Relaxed structures from a DFT study of an adlayer of iPr-dad on Si-terminated CoSi2(111)

They can include metastable forms and reference structures, such as a clean host or a free molecule. Learned potentials proposed many of the starting structures, and made any amorphous part.

A slab (C8Co48H16N2Si96), relaxed in rev-vdW-DF2 with the first 72 atoms held:
170
Lattice="13.1029 0 0 -6.5515 11.3475 0 0 0 32.5" pbc="T T F"
Si 4.368 0 6
Si 10.919 0 6
Si 1.092 1.891 6
Si 7.643 1.891 6
Si -2.184 3.783 6
Si 4.368 3.783 6
Si 1.092 5.674 6
Si 7.643 5.674 6
Si -2.184 7.565 6
Si 4.368 7.565 6
Si -5.46 9.456 6
Si 1.092 9.456 6
Co 2.184 0 6.772
Co 8.735 0 6.772
Co -1.092 1.891 6.772
Co 5.46 1.891 6.772
Co 2.184 3.783 6.772
Co 8.735 3.783 6.772
Co -1.092 5.674 6.772
Co 5.459 5.674 6.772
Co -4.368 7.565 6.772
Co 2.184 7.565 6.772
Co -1.092 9.456 6.772
Co 5.459 9.456 6.772
Si 0 0 7.544
Si 6.551 0 7.544
Si 3.276 1.891 7.544
Si 9.827 1.891 7.544
Si 0 3.783 7.544
Si 6.551 3.783 7.544
Si -3.276 5.674 7.544
Si 3.276 5.674 7.544
Si 0 7.565 7.544
Si 6.551 7.565 7.544
Si -3.276 9.456 7.544
Si 3.276 9.456 7.544
Si 2.184 0 9.088
Si 8.735 0 9.088
Si -1.092 1.891 9.088
Si 5.46 1.891 9.088
Si 2.184 3.783 9.088
Si 8.735 3.783 9.088
Si -1.092 5.674 9.088
Si 5.459 5.674 9.088
Si -4.368 7.565 9.088
Si 2.184 7.565 9.088
Si -1.092 9.456 9.088
Si 5.459 9.456 9.088
Co 0 0 9.861
Co 6.551 0 9.861
Co 3.276 1.891 9.861
Co 9.827 1.891 9.861
Co 0 3.783 9.861
Co 6.551 3.783 9.861
Co -3.276 5.674 9.861
Co 3.276 5.674 9.861
Co 0 7.565 9.861
Co 6.551 7.565 9.861
Co -3.276 9.456 9.861
Co 3.276 9.456 9.861
Si 4.368 0 10.633
Si 10.919 0 10.633
Si 1.092 1.891 10.633
Si 7.643 1.891 10.633
Si -2.184 3.783 10.633
Si 4.368 3.783 10.633
Si 1.092 5.674 10.633
Si 7.643 5.674 10.633
Si -2.184 7.565 10.633
Si 4.368 7.565 10.633
Si -5.46 9.456 10.633
Si 1.092 9.456 10.633
Si 0.012 0.021 12.184
Si 3.282 1.912 12.185
Si 9.826 1.886 12.18
Si -0.002 3.779 12.182
Si 6.53 3.786 12.188
Si 3.277 5.668 12.18
Si 9.804 5.673 12.187
Si 0.009 7.548 12.186
Si 6.546 7.561 12.183
Si 3.286 9.444 12.187
Si -3.275 9.454 12.178
Si 0.003 11.344 12.178
Co 4.367 0.001 12.922
Co 10.927 -0.001 12.931
Co 7.642 1.89 12.921
Co 10.91 3.78 12.923
Co -2.181 7.562 12.928
Co -5.461 9.458 12.916
Co 1.093 9.453 12.925
Co 1.106 1.919 12.967
Co 4.356 3.805 13.004
Co 1.102 5.646 12.953
Co 7.613 5.672 12.958
Co 4.377 7.542 12.959
Si 2.188 0.007 13.69
Si -1.092 1.895 13.711
Si 5.458 1.889 13.69
Si 8.722 3.779 13.705
Si -1.101 5.666 13.696
Si 2.185 7.557 13.699
Si 8.731 7.565 13.702
Si -1.086 9.45 13.704
Si 5.464 9.456 13.704
Si 2.186 11.343 13.704
Si 2.187 3.788 13.82
Si 5.458 5.676 13.812
Si 10.918 0.004 15.239
Si 7.654 1.877 15.225
Si 10.903 3.782 15.226
Si -2.179 7.576 15.237
Si -5.445 9.461 15.216
Si 1.085 9.465 15.236
Si -2.16 11.304 15.218
Si 1.104 1.9 15.28
Si 4.356 3.802 15.317
Si 1.064 5.66 15.259
Si 7.623 5.675 15.274
Si 4.359 7.562 15.268
Co 8.735 0.004 16.012
Co 5.449 1.882 15.971
Co 12.009 1.89 16.011
Co 8.739 3.78 16.008
Co -1.113 5.683 15.995
Co -4.35 7.562 16
Co 2.168 7.571 15.989
Co -1.084 9.449 16.018
Co 5.458 9.452 16.001
Co -4.362 11.338 15.982
Co 2.186 3.811 16.232
Co 5.467 5.694 16.207
Si -0.087 3.806 16.649
Si 6.622 7.637 16.646
Si 6.551 0.008 16.692
Si 3.307 1.797 16.669
Si 9.826 1.893 16.706
Si 6.599 3.716 16.654
Si -3.275 5.671 16.697
Si 3.181 5.747 16.734
Si -0.001 7.564 16.696
Si -3.277 9.457 16.693
Si 3.265 9.471 16.66
Si 6.552 11.331 16.666
N 2.814 2.868 18.076
N 4.32 5.679 18.139
H 0.943 1.982 18.341
H 4.371 7.753 18.346
C 3.958 3.299 18.818
C 4.583 4.487 18.843
C 1.736 2.361 19.007
C 4.402 6.892 19.032
H 0.858 4.348 19.221
H 6.581 6.722 19.217
H 2.692 0.415 19.269
H 4.406 2.525 19.449
H 2.248 6.958 19.352
H 5.457 4.542 19.498
C 1.178 3.502 19.849
C 5.7 6.968 19.832
C 2.203 1.192 19.876
C 3.177 6.954 19.942
H 5.828 7.998 20.195
H 1.323 0.736 20.354
H 0.304 3.15 20.417
H 3.205 7.879 20.538
H 1.931 3.868 20.563
H 3.157 6.099 20.635
H 2.886 1.511 20.677
H 5.689 6.305 20.71

A slab (C8Co48H16N2Si96), relaxed in rev-vdW-DF2 with the first 72 atoms held:
170
Lattice="13.1029 0 0 -6.5515 11.3475 0 0 0 32.5" pbc="T T F"
Si 4.368 0 6
Si 10.919 0 6
Si 1.092 1.891 6
Si 7.643 1.891 6
Si -2.184 3.783 6
Si 4.368 3.783 6
Si 1.092 5.674 6
Si 7.643 5.674 6
Si -2.184 7.565 6
Si 4.368 7.565 6
Si -5.46 9.456 6
Si 1.092 9.456 6
Co 2.184 0 6.772
Co 8.735 0 6.772
Co -1.092 1.891 6.772
Co 5.46 1.891 6.772
Co 2.184 3.783 6.772
Co 8.735 3.783 6.772
Co -1.092 5.674 6.772
Co 5.459 5.674 6.772
Co -4.368 7.565 6.772
Co 2.184 7.565 6.772
Co -1.092 9.456 6.772
Co 5.459 9.456 6.772
Si 0 0 7.544
Si 6.551 0 7.544
Si 3.276 1.891 7.544
Si 9.827 1.891 7.544
Si 0 3.783 7.544
Si 6.551 3.783 7.544
Si -3.276 5.674 7.544
Si 3.276 5.674 7.544
Si 0 7.565 7.544
Si 6.551 7.565 7.544
Si -3.276 9.456 7.544
Si 3.276 9.456 7.544
Si 2.184 0 9.088
Si 8.735 0 9.088
Si -1.092 1.891 9.088
Si 5.46 1.891 9.088
Si 2.184 3.783 9.088
Si 8.735 3.783 9.088
Si -1.092 5.674 9.088
Si 5.459 5.674 9.088
Si -4.368 7.565 9.088
Si 2.184 7.565 9.088
Si -1.092 9.456 9.088
Si 5.459 9.456 9.088
Co 0 0 9.861
Co 6.551 0 9.861
Co 3.276 1.891 9.861
Co 9.827 1.891 9.861
Co 0 3.783 9.861
Co 6.551 3.783 9.861
Co -3.276 5.674 9.861
Co 3.276 5.674 9.861
Co 0 7.565 9.861
Co 6.551 7.565 9.861
Co -3.276 9.456 9.861
Co 3.276 9.456 9.861
Si 4.368 0 10.633
Si 10.919 0 10.633
Si 1.092 1.891 10.633
Si 7.643 1.891 10.633
Si -2.184 3.783 10.633
Si 4.368 3.783 10.633
Si 1.092 5.674 10.633
Si 7.643 5.674 10.633
Si -2.184 7.565 10.633
Si 4.368 7.565 10.633
Si -5.46 9.456 10.633
Si 1.092 9.456 10.633
Si 6.563 0.021 12.184
Si 3.275 1.886 12.18
Si 9.833 1.911 12.185
Si -0.022 3.785 12.188
Si 6.549 3.779 12.182
Si 3.252 5.673 12.187
Si 9.828 5.667 12.181
Si 6.56 7.547 12.186
Si -0.006 7.56 12.183
Si -3.266 9.443 12.187
Si 3.276 9.453 12.179
Si -6.549 11.344 12.178
Co 4.375 -0.001 12.931
Co 10.919 0.001 12.922
Co 1.091 1.89 12.921
Co 4.358 3.78 12.923
Co 4.37 7.562 12.928
Co -5.458 9.452 12.925
Co 1.09 9.457 12.916
Co 7.657 1.918 12.967
Co -2.195 3.804 13.004
Co 7.653 5.646 12.953
Co 1.062 5.672 12.958
Co -2.175 7.542 12.959
Si 8.739 0.006 13.69
Si 5.46 1.895 13.711
Si 12.01 1.889 13.691
Si 2.171 3.778 13.705
Si 5.45 5.665 13.696
Si 2.179 7.565 13.702
Si 8.736 7.557 13.699
Si 5.465 9.449 13.704
Si -1.087 9.455 13.704
Si -4.366 11.343 13.704
Si 8.738 3.787 13.82
Si -1.094 5.675 13.813
Si 4.367 0.003 15.239
Si 1.103 1.877 15.226
Si 4.351 3.781 15.225
Si 4.372 7.575 15.237
Si 1.106 9.46 15.216
Si 7.637 9.465 15.236
Si 4.391 11.303 15.218
Si 7.656 1.899 15.28
Si -2.196 3.801 15.317
Si 1.071 5.674 15.274
Si 7.615 5.659 15.259
Si -2.193 7.561 15.268
Co 2.183 0.004 16.012
Co 5.457 1.889 16.011
Co 12 1.881 15.972
Co 2.188 3.779 16.009
Co 5.438 5.682 15.994
Co 2.201 7.561 16
Co 8.72 7.57 15.989
Co 5.467 9.449 16.018
Co -1.094 9.451 16.001
Co 2.189 11.337 15.982
Co 8.736 3.809 16.232
Co -1.085 5.693 16.208
Si 6.463 3.805 16.65
Si 0.07 7.636 16.647
Si -0.001 0.007 16.693
Si 9.858 1.796 16.669
Si 3.275 1.892 16.706
Si 0.047 3.716 16.655
Si 3.277 5.67 16.697
Si 9.731 5.745 16.734
Si 6.55 7.563 16.695
Si -3.287 9.47 16.66
Si 3.273 9.456 16.693
Si 0 11.33 16.666
N 9.364 2.865 18.076
N -2.234 5.676 18.14
H 7.494 1.978 18.339
H -2.183 7.751 18.347
C 10.507 3.297 18.82
C -1.971 4.485 18.844
C 8.286 2.355 19.006
C -2.153 6.89 19.033
H 7.406 4.341 19.223
H 0.026 6.72 19.22
H 9.244 0.41 19.267
H 8.796 6.954 19.352
H 10.955 2.523 19.452
H -1.098 4.541 19.5
C 7.726 3.495 19.85
C -0.855 6.967 19.834
C 8.754 1.186 19.875
C -3.378 6.952 19.942
H -0.727 7.997 20.196
H 7.873 0.727 20.35
H 6.853 3.141 20.417
H -3.352 7.878 20.537
H 8.479 3.861 20.565
H -3.399 6.097 20.636
H 9.434 1.504 20.678
H -0.867 6.304 20.713

A slab (C8Co48H16N2Si96), relaxed in rev-vdW-DF2 with the first 72 atoms held:
170
Lattice="13.1029 0 0 -6.5515 11.3475 0 0 0 32.5" pbc="T T F"
Si 4.368 0 6
Si 10.919 0 6
Si 1.092 1.891 6
Si 7.643 1.891 6
Si -2.184 3.783 6
Si 4.368 3.783 6
Si 1.092 5.674 6
Si 7.643 5.674 6
Si -2.184 7.565 6
Si 4.368 7.565 6
Si -5.46 9.456 6
Si 1.092 9.456 6
Co 2.184 0 6.772
Co 8.735 0 6.772
Co -1.092 1.891 6.772
Co 5.46 1.891 6.772
Co 2.184 3.783 6.772
Co 8.735 3.783 6.772
Co -1.092 5.674 6.772
Co 5.459 5.674 6.772
Co -4.368 7.565 6.772
Co 2.184 7.565 6.772
Co -1.092 9.456 6.772
Co 5.459 9.456 6.772
Si 0 0 7.544
Si 6.551 0 7.544
Si 3.276 1.891 7.544
Si 9.827 1.891 7.544
Si 0 3.783 7.544
Si 6.551 3.783 7.544
Si -3.276 5.674 7.544
Si 3.276 5.674 7.544
Si 0 7.565 7.544
Si 6.551 7.565 7.544
Si -3.276 9.456 7.544
Si 3.276 9.456 7.544
Si 2.184 0 9.088
Si 8.735 0 9.088
Si -1.092 1.891 9.088
Si 5.46 1.891 9.088
Si 2.184 3.783 9.088
Si 8.735 3.783 9.088
Si -1.092 5.674 9.088
Si 5.459 5.674 9.088
Si -4.368 7.565 9.088
Si 2.184 7.565 9.088
Si -1.092 9.456 9.088
Si 5.459 9.456 9.088
Co 0 0 9.861
Co 6.551 0 9.861
Co 3.276 1.891 9.861
Co 9.827 1.891 9.861
Co 0 3.783 9.861
Co 6.551 3.783 9.861
Co -3.276 5.674 9.861
Co 3.276 5.674 9.861
Co 0 7.565 9.861
Co 6.551 7.565 9.861
Co -3.276 9.456 9.861
Co 3.276 9.456 9.861
Si 4.368 0 10.633
Si 10.919 0 10.633
Si 1.092 1.891 10.633
Si 7.643 1.891 10.633
Si -2.184 3.783 10.633
Si 4.368 3.783 10.633
Si 1.092 5.674 10.633
Si 7.643 5.674 10.633
Si -2.184 7.565 10.633
Si 4.368 7.565 10.633
Si -5.46 9.456 10.633
Si 1.092 9.456 10.633
Si 6.556 0.006 12.186
Si 13.1 0 12.183
Si 3.276 1.891 12.181
Si 9.819 1.896 12.182
Si -0.02 3.78 12.187
Si 6.554 3.78 12.187
Si 3.274 5.671 12.182
Si 9.821 5.667 12.178
Si -0.004 7.558 12.181
Si 6.556 7.553 12.189
Si -3.276 9.458 12.183
Si 3.275 9.451 12.183
Co 4.37 0.002 12.937
Co 10.915 0.001 12.936
Co 1.092 1.892 12.93
Co 4.367 3.782 12.929
Co 1.088 5.668 12.934
Co -2.187 7.565 12.939
Co 4.37 7.56 12.938
Co 1.088 9.447 12.928
Co 7.641 9.456 12.938
Co 7.642 1.901 12.956
Co 10.898 3.784 12.972
Co 7.646 5.659 12.961
Si 2.185 0.003 13.712
Si 5.458 1.895 13.721
Si 12.005 1.89 13.689
Si 2.179 3.781 13.708
Si -1.101 5.674 13.695
Si 5.46 5.667 13.72
Si 2.183 7.561 13.712
Si 8.738 7.558 13.691
Si 5.46 9.45 13.707
Si -1.091 9.461 13.709
Si 2.182 11.345 13.691
Si 8.732 3.778 13.792
Si 4.367 0.002 15.248
Si 1.102 1.893 15.241
Si 4.34 3.777 15.228
Si 1.105 5.671 15.244
Si 1.091 9.441 15.236
Si -5.458 9.471 15.247
Si 7.645 1.892 15.277
Si 10.887 3.789 15.31
Si 7.663 5.661 15.288
Si -2.17 7.585 15.256
Si 4.363 7.56 15.251
Si 4.372 11.329 15.254
Co 2.189 0.007 16.02
Co 5.45 1.883 16.029
Co 12.015 1.881 15.966
Co 2.183 3.783 16.016
Co -1.083 5.684 15.973
Co 5.454 5.665 16.023
Co -4.36 7.576 15.972
Co 2.186 7.554 16.021
Co 5.465 9.449 16.012
Co -1.084 9.468 16.014
Co 2.18 11.323 15.974
Co 8.712 3.773 16.188
Si 6.47 3.77 16.64
Si 6.551 7.563 16.647
Si 0.006 -0.001 16.672
Si 9.833 1.841 16.676
Si 3.27 1.9 16.713
Si 0.001 3.777 16.653
Si 3.274 5.665 16.712
Si 0.008 7.574 16.684
Si 3.276 9.447 16.681
Si -3.27 9.469 16.681
Si 0.011 11.345 16.692
Si -3.239 5.722 16.764
C 8.766 4.104 18.252
N 9.602 5.3 18.436
N 9.87 1.941 18.533
H 10.884 0.144 18.614
H 7.75 4.294 18.675
H -2.343 7.722 18.945
C 9.367 3.006 19.06
H 8.211 7.638 19.22
C 10.505 0.87 19.353
H -0.713 1.943 19.484
H -1.351 6.402 19.619
H 2.066 11.169 19.6
C 9.606 6.044 19.702
C -2.285 6.968 19.747
H 7.417 6.165 19.83
C 8.301 6.812 19.942
C 11.687 1.419 20.148
C 9.454 0.178 20.218
H 9.434 3.128 20.151
H 9.716 5.299 20.516
H 12.221 0.585 20.625
H -2.249 7.505 20.706
H 3.356 10.658 20.718
H 11.36 2.11 20.94
H 9.063 0.855 20.993
H 8.286 7.231 20.96

A slab (C8Co48H16N2Si96), relaxed in rev-vdW-DF2 with the first 72 atoms held:
170
Lattice="13.1029 0 0 -6.5515 11.3475 0 0 0 32.5" pbc="T T F"
Si 4.368 0 6
Si 10.919 0 6
Si 1.092 1.891 6
Si 7.643 1.891 6
Si -2.184 3.783 6
Si 4.368 3.783 6
Si 1.092 5.674 6
Si 7.643 5.674 6
Si -2.184 7.565 6
Si 4.368 7.565 6
Si -5.46 9.456 6
Si 1.092 9.456 6
Co 2.184 0 6.772
Co 8.735 0 6.772
Co -1.092 1.891 6.772
Co 5.46 1.891 6.772
Co 2.184 3.783 6.772
Co 8.735 3.783 6.772
Co -1.092 5.674 6.772
Co 5.459 5.674 6.772
Co -4.368 7.565 6.772
Co 2.184 7.565 6.772
Co -1.092 9.456 6.772
Co 5.459 9.456 6.772
Si 0 0 7.544
Si 6.551 0 7.544
Si 3.276 1.891 7.544
Si 9.827 1.891 7.544
Si 0 3.783 7.544
Si 6.551 3.783 7.544
Si -3.276 5.674 7.544
Si 3.276 5.674 7.544
Si 0 7.565 7.544
Si 6.551 7.565 7.544
Si -3.276 9.456 7.544
Si 3.276 9.456 7.544
Si 2.184 0 9.088
Si 8.735 0 9.088
Si -1.092 1.891 9.088
Si 5.46 1.891 9.088
Si 2.184 3.783 9.088
Si 8.735 3.783 9.088
Si -1.092 5.674 9.088
Si 5.459 5.674 9.088
Si -4.368 7.565 9.088
Si 2.184 7.565 9.088
Si -1.092 9.456 9.088
Si 5.459 9.456 9.088
Co 0 0 9.861
Co 6.551 0 9.861
Co 3.276 1.891 9.861
Co 9.827 1.891 9.861
Co 0 3.783 9.861
Co 6.551 3.783 9.861
Co -3.276 5.674 9.861
Co 3.276 5.674 9.861
Co 0 7.565 9.861
Co 6.551 7.565 9.861
Co -3.276 9.456 9.861
Co 3.276 9.456 9.861
Si 4.368 0 10.633
Si 10.919 0 10.633
Si 1.092 1.891 10.633
Si 7.643 1.891 10.633
Si -2.184 3.783 10.633
Si 4.368 3.783 10.633
Si 1.092 5.674 10.633
Si 7.643 5.674 10.633
Si -2.184 7.565 10.633
Si 4.368 7.565 10.633
Si -5.46 9.456 10.633
Si 1.092 9.456 10.633
Si 13.094 0.004 12.182
Si 3.258 1.888 12.186
Si 9.83 1.887 12.187
Si -0.007 3.777 12.178
Si 6.553 3.78 12.182
Si 3.274 5.668 12.181
Si 9.831 5.663 12.188
Si -0.001 7.567 12.183
Si 6.55 7.56 12.184
Si -3.28 9.458 12.183
Si 3.279 9.459 12.186
Si 0.001 11.345 12.182
Co 4.368 0 12.931
Co 7.643 1.89 12.93
Co 4.367 3.778 12.934
Co 1.091 5.675 12.939
Co 7.647 5.67 12.94
Co -2.188 7.567 12.937
Co 4.363 7.555 12.932
Co 1.094 9.456 12.94
Co 7.638 9.457 12.938
Co 10.916 0.005 12.954
Co 1.071 1.892 12.969
Co 10.919 3.768 12.957
Si 8.733 0.002 13.723
Si 5.455 1.888 13.708
Si 2.178 3.783 13.685
Si 8.734 3.776 13.721
Si -1.09 5.667 13.686
Si 5.461 5.67 13.715
Si 2.186 7.57 13.715
Si 8.736 7.559 13.71
Si -1.091 9.459 13.715
Si 5.458 9.454 13.696
Si -4.373 11.345 13.692
Si 12.005 1.884 13.783
Si 7.618 1.886 15.229
Si 4.389 3.781 15.243
Si -2.185 7.581 15.247
Si 4.368 7.551 15.242
Si -2.172 11.346 15.243
Si 1.063 1.891 15.302
Si -2.175 3.772 15.279
Si 1.107 5.698 15.254
Si 7.642 5.669 15.255
Si 7.649 9.438 15.257
Si 1.091 9.454 15.252
Si 4.368 11.345 15.275
Co 5.461 1.888 16.015
Co 2.203 3.792 15.957
Co 8.729 3.774 16.027
Co -1.089 5.688 15.962
Co 5.462 5.666 16.024
Co -4.362 7.557 16.016
Co 2.193 7.576 16.023
Co 5.459 9.436 15.982
Co -1.085 9.459 16.024
Co -4.363 11.336 15.971
Co 2.173 11.337 16.03
Co 11.978 1.876 16.17
Si 3.279 1.884 16.649
Si 9.746 1.877 16.643
Si 6.545 0.006 16.714
Si 0.034 3.82 16.685
Si 6.548 3.773 16.713
Si -3.269 5.672 16.663
Si 3.282 5.678 16.693
Si 0.002 7.567 16.695
Si 6.553 7.558 16.685
Si -3.27 9.454 16.678
Si 3.289 9.457 16.694
Si 6.559 11.307 16.686
C -1.061 2.256 18.239
N -0.198 3.442 18.357
N 0.019 0.083 18.544
H -5.538 9.624 18.639
H 11.038 2.492 18.662
C -0.503 1.145 19.062
H 0.217 5.292 19.131
C -5.922 10.353 19.374
H 2.521 0.062 19.534
C -0.067 4.303 19.54
H -2.182 4.827 19.613
H 5.282 9.319 19.588
H 1.992 3.69 19.877
H -0.499 1.245 20.157
C 6.111 9.668 20.221
C -4.748 10.89 20.187
C -1.388 4.474 20.289
C 1.071 3.842 20.458
H 6.55 8.796 20.727
H -4.228 10.052 20.672
H -1.721 3.53 20.75
H 1.471 0.237 20.974
H 0.821 2.897 20.966
H 5.712 10.346 20.991
H -1.268 5.211 21.096
H 1.267 4.597 21.235

A slab (C8Co48H16N2Si96), relaxed in rev-vdW-DF2 with the first 72 atoms held:
170
Lattice="13.1029 0 0 -6.5515 11.3475 0 0 0 32.5" pbc="T T F"
Si 4.368 0 6
Si 10.919 0 6
Si 1.092 1.891 6
Si 7.643 1.891 6
Si -2.184 3.783 6
Si 4.368 3.783 6
Si 1.092 5.674 6
Si 7.643 5.674 6
Si -2.184 7.565 6
Si 4.368 7.565 6
Si -5.46 9.456 6
Si 1.092 9.456 6
Co 2.184 0 6.772
Co 8.735 0 6.772
Co -1.092 1.891 6.772
Co 5.46 1.891 6.772
Co 2.184 3.783 6.772
Co 8.735 3.783 6.772
Co -1.092 5.674 6.772
Co 5.459 5.674 6.772
Co -4.368 7.565 6.772
Co 2.184 7.565 6.772
Co -1.092 9.456 6.772
Co 5.459 9.456 6.772
Si 0 0 7.544
Si 6.551 0 7.544
Si 3.276 1.891 7.544
Si 9.827 1.891 7.544
Si 0 3.783 7.544
Si 6.551 3.783 7.544
Si -3.276 5.674 7.544
Si 3.276 5.674 7.544
Si 0 7.565 7.544
Si 6.551 7.565 7.544
Si -3.276 9.456 7.544
Si 3.276 9.456 7.544
Si 2.184 0 9.088
Si 8.735 0 9.088
Si -1.092 1.891 9.088
Si 5.46 1.891 9.088
Si 2.184 3.783 9.088
Si 8.735 3.783 9.088
Si -1.092 5.674 9.088
Si 5.459 5.674 9.088
Si -4.368 7.565 9.088
Si 2.184 7.565 9.088
Si -1.092 9.456 9.088
Si 5.459 9.456 9.088
Co 0 0 9.861
Co 6.551 0 9.861
Co 3.276 1.891 9.861
Co 9.827 1.891 9.861
Co 0 3.783 9.861
Co 6.551 3.783 9.861
Co -3.276 5.674 9.861
Co 3.276 5.674 9.861
Co 0 7.565 9.861
Co 6.551 7.565 9.861
Co -3.276 9.456 9.861
Co 3.276 9.456 9.861
Si 4.368 0 10.633
Si 10.919 0 10.633
Si 1.092 1.891 10.633
Si 7.643 1.891 10.633
Si -2.184 3.783 10.633
Si 4.368 3.783 10.633
Si 1.092 5.674 10.633
Si 7.643 5.674 10.633
Si -2.184 7.565 10.633
Si 4.368 7.565 10.633
Si -5.46 9.456 10.633
Si 1.092 9.456 10.633
Si 3.268 1.875 12.182
Si 9.826 1.888 12.187
Si 0.001 3.781 12.186
Si 6.548 3.772 12.172
Si -3.274 5.67 12.184
Si 3.27 5.67 12.183
Si 0.002 7.563 12.185
Si 6.549 7.567 12.172
Si -3.278 9.454 12.186
Si 3.27 9.464 12.184
Si -0.002 11.346 12.186
Si 6.55 11.342 12.186
Co 1.089 1.886 12.94
Co -2.183 3.781 12.941
Co 4.354 3.762 12.93
Co 1.094 5.673 12.945
Co 7.648 5.669 12.948
Co -2.182 7.561 12.94
Co 4.357 7.576 12.934
Co 1.092 9.457 12.94
Co -2.185 11.343 12.944
Co 4.366 11.345 12.944
Co 7.642 1.888 12.953
Co 7.643 9.454 12.954
Si 5.455 5.667 13.616
Si 2.184 0 13.723
Si 5.462 1.893 13.714
Si 12.01 1.888 13.714
Si 2.176 3.778 13.721
Si 8.733 3.776 13.702
Si -1.095 5.671 13.718
Si 2.176 7.565 13.723
Si 8.734 7.565 13.698
Si 5.463 9.449 13.714
Si -1.091 9.455 13.714
Si 2.185 11.344 13.723
Si 4.342 3.764 15.25
Si 4.377 0.013 15.257
Si 1.093 1.89 15.255
Si 7.645 1.889 15.28
Si -2.176 3.778 15.255
Si 1.082 5.675 15.26
Si 7.636 5.672 15.281
Si -2.175 7.569 15.254
Si 4.341 7.589 15.255
Si -5.458 9.459 15.283
Si 1.092 9.46 15.255
Si 4.377 11.336 15.258
Co 5.411 5.675 15.854
Co 2.198 0.009 16.027
Co -1.088 1.883 16.016
Co 5.472 1.913 16.013
Co 2.164 3.78 16.03
Co 8.732 3.772 15.99
Co -1.097 5.672 16.023
Co -4.369 7.572 15.983
Co 2.163 7.569 16.033
Co 5.472 9.437 16.012
Co -1.089 9.462 16.015
Co 2.196 11.339 16.026
Si 3.278 5.674 16.649
Si 0.005 0.004 16.686
Si 3.279 1.901 16.7
Si 9.842 1.888 16.682
Si -0.015 3.78 16.712
Si 9.826 5.673 16.661
Si -0.017 7.564 16.713
Si 3.278 9.449 16.699
Si -3.264 9.456 16.683
Si 0.003 11.342 16.685
Si 6.526 3.906 16.769
Si 6.531 7.444 16.767
H 7.36 2.122 18.471
N 6.527 4.021 18.549
N 6.535 7.329 18.547
H 7.381 9.223 18.468
C 7.004 2.796 19.269
C 7.019 8.551 19.267
H 5.028 1.891 19.359
C 5.992 4.988 19.367
C 5.993 6.366 19.366
H 5.049 9.469 19.356
H 8.979 3.647 19.581
H -4.114 7.688 19.579
C 5.892 2.063 20.018
C 5.912 9.292 20.016
C 8.195 3.139 20.163
C 8.208 8.201 20.16
H 5.547 4.586 20.283
H 5.548 6.771 20.28
H 6.294 10.268 20.348
H 6.268 1.084 20.351
H 8.619 2.218 20.589
H -4.464 9.119 20.587
H 5.556 2.607 20.914
H 5.573 8.751 20.912
H 7.895 3.796 20.993
H 7.904 7.545 20.991
